Relaxed crystal structures

YReMn (Imma), relaxed in r2SCAN:
{"group": "Imma", "cell": {"a": 5.156, "b": 5.517, "c": 7.715}, "sites": [["Y", "4e", 0, 0.25, 0.6225], ["Re", "4c", 0.25, 0.25, 0.25], ["Mn", "4a", 0, 0, 0]]}

ScReMn (Imma), relaxed in r2SCAN:
{"group": "Imma", "cell": {"a": 5.074, "b": 5.219, "c": 7.386}, "sites": [["Sc", "4e", 0, 0.25, 0.6236], ["Re", "4c", 0.25, 0.25, 0.25], ["Mn", "4a", 0, 0, 0]]}

TaVMn (Imma), relaxed in r2SCAN:
{"group": "Imma", "cell": {"a": 4.933, "b": 5.023, "c": 6.89}, "sites": [["Ta", "4e", 0, 0.25, 0.6269], ["V", "4c", 0.25, 0.25, 0.25], ["Mn", "4a", 0, 0, 0]]}

TaVMn (Imma), relaxed in PBE:
{"group": "Imma", "cell": {"a": 4.962, "b": 4.998, "c": 6.85}, "sites": [["Ta", "4e", 0, 0.25, 0.6284], ["V", "4c", 0.25, 0.25, 0.25], ["Mn", "4a", 0, 0, 0]]}

TaMnBe (Imma), relaxed in r2SCAN:
{"group": "Imma", "cell": {"a": 4.829, "b": 4.748, "c": 6.655}, "sites": [["Ta", "4e", 0, 0.25, 0.6202], ["Be", "4c", 0.25, 0.25, 0.25], ["Mn", "4a", 0, 0, 0]]}

TaMnFe (Imma), relaxed in r2SCAN:
{"group": "Imma", "cell": {"a": 4.801, "b": 4.939, "c": 6.871}, "sites": [["Ta", "4e", 0, 0.25, 0.6238], ["Fe", "4c", 0.25, 0.25, 0.25], ["Mn", "4a", 0, 0, 0]]}

NbVMn (Imma), relaxed in r2SCAN:
{"group": "Imma", "cell": {"a": 4.947, "b": 5.068, "c": 6.935}, "sites": [["Nb", "4e", 0, 0.25, 0.6271], ["V", "4c", 0.25, 0.25, 0.25], ["Mn", "4a", 0, 0, 0]]}

ZrReMn (Imma), relaxed in PBE:
{"group": "Imma", "cell": {"a": 5.142, "b": 5.176, "c": 7.297}, "sites": [["Zr", "4e", 0, 0.25, 0.6244], ["Re", "4c", 0.25, 0.25, 0.25], ["Mn", "4a", 0, 0, 0]]}
